Relaxed structures: YPt2B2C

Superlattices of YPt2B2C and YNi2B2C were built with (110) interfaces. Each has n planes of Pt and then n of Ni, and n was varied. Each stands free: its atoms and lattice relaxed, so the two kinds of layer share one in-plane lattice. The two pure crystals are given unstrained, in the same structure.

YPt2B2C (I4/mmm), relaxed in r2SCAN+rVV10:
{"group": "I4/mmm", "cell": {"a": 3.767, "c": 10.787}, "sites": [["B", "4e", 0, 0, 0.3636], ["C", "2b", 0, 0, 0.5], ["Pt", "4d", 0, 0.5, 0.25], ["Y", "2a", 0, 0, 0]]}

YNiPtB2C (Cmme), 1 + 1 superlattice, relaxed in PBEsol:
{"group": "Cmme", "cell": {"a": 5.183, "b": 10.539, "c": 5.096}, "sites": [["B", "8m", 0, 0.109, 0.2298], ["C", "4g", 0, 0.25, 0.2442], ["Ni", "4a", 0.25, 0, 0], ["Pt", "4b", 0.25, 0, 0.5], ["Y", "4g", 0, 0.25, 0.7511]]}

YNiPtB2C (Cmme), 1 + 1 superlattice, relaxed in r2SCAN+rVV10:
{"group": "Cmme", "cell": {"a": 5.196, "b": 10.592, "c": 5.108}, "sites": [["B", "8m", 0, 0.1101, 0.2291], ["C", "4g", 0, 0.25, 0.2448], ["Ni", "4a", 0.25, 0, 0], ["Pt", "4b", 0.25, 0, 0.5], ["Y", "4g", 0, 0.25, 0.7508]]}

YNiPtB2C (Cmme), 1 + 1 superlattice, relaxed in HSE06:
{"group": "Cmme", "cell": {"a": 5.219, "b": 10.501, "c": 5.121}, "sites": [["B", "8m", 0, 0.1092, 0.2307], ["C", "4g", 0, 0.25, 0.2446], ["Ni", "4a", 0.25, 0, 0], ["Pt", "4b", 0.25, 0, 0.5], ["Y", "4g", 0, 0.25, 0.7518]]}

YNiPtB2C (Cmmm), 2 + 2 superlattice, relaxed in PBEsol:
{"group": "Cmmm", "cell": {"a": 5.182, "b": 10.555, "c": 10.197}, "sites": [["B", "4i", 0, 0.1415, 0], ["B", "4j", 0, 0.1403, 0.5], ["B", "8n", 0, 0.3593, 0.2322], ["C", "2a", 0, 0, 0], ["C", "2d", 0, 0, 0.5], ["C", "4l", 0, 0.5, 0.2444], ["Ni", "8m", 0.25, 0.25, 0.1166], ["Pt", "8m", 0.25, 0.25, 0.366], ["Y", "2b", 0, 0.5, 0], ["Y", "2c", 0, 0.5, 0.5], ["Y", "4k", 0, 0, 0.2441]]}

YNiPtB2C (Cmmm), 2 + 2 superlattice, relaxed in r2SCAN+rVV10:
{"group": "Cmmm", "cell": {"a": 5.195, "b": 10.606, "c": 10.224}, "sites": [["B", "4i", 0, 0.1403, 0], ["B", "4j", 0, 0.1394, 0.5], ["B", "8n", 0, 0.3603, 0.232], ["C", "2a", 0, 0, 0], ["C", "2d", 0, 0, 0.5], ["C", "4l", 0, 0.5, 0.2449], ["Ni", "8m", 0.25, 0.25, 0.1165], ["Pt", "8m", 0.25, 0.25, 0.3659], ["Y", "2b", 0, 0.5, 0], ["Y", "2c", 0, 0.5, 0.5], ["Y", "4k", 0, 0, 0.2445]]}

YNiPtB2C (Cmmm), 2 + 2 superlattice, relaxed in HSE06:
{"group": "Cmmm", "cell": {"a": 5.214, "b": 10.524, "c": 10.248}, "sites": [["B", "4i", 0, 0.1413, 0], ["B", "4j", 0, 0.1401, 0.5], ["B", "8n", 0, 0.3595, 0.233], ["C", "2a", 0, 0, 0], ["C", "2d", 0, 0, 0.5], ["C", "4l", 0, 0.5, 0.2435], ["Ni", "8m", 0.25, 0.25, 0.117], ["Pt", "8m", 0.25, 0.25, 0.3662], ["Y", "2b", 0, 0.5, 0], ["Y", "2c", 0, 0.5, 0.5], ["Y", "4k", 0, 0, 0.2443]]}

YNi2B2C (I4/mmm), relaxed in r2SCAN:
{"group": "I4/mmm", "cell": {"a": 3.518, "c": 10.411}, "sites": [["B", "4e", 0, 0, 0.3566], ["C", "2b", 0, 0, 0.5], ["Ni", "4d", 0, 0.5, 0.25], ["Y", "2a", 0, 0, 0]]}

YNi2B2C (I4/mmm), relaxed in r2SCAN+rVV10:
{"group": "I4/mmm", "cell": {"a": 3.51, "c": 10.393}, "sites": [["B", "4e", 0, 0, 0.3565], ["C", "2b", 0, 0, 0.5], ["Ni", "4d", 0, 0.5, 0.25], ["Y", "2a", 0, 0, 0]]}

YNi2B2C (I4/mmm), relaxed in HSE06:
{"group": "I4/mmm", "cell": {"a": 3.558, "c": 10.068}, "sites": [["B", "4e", 0, 0, 0.352], ["C", "2b", 0, 0, 0.5], ["Ni", "4d", 0, 0.5, 0.25], ["Y", "2a", 0, 0, 0]]}
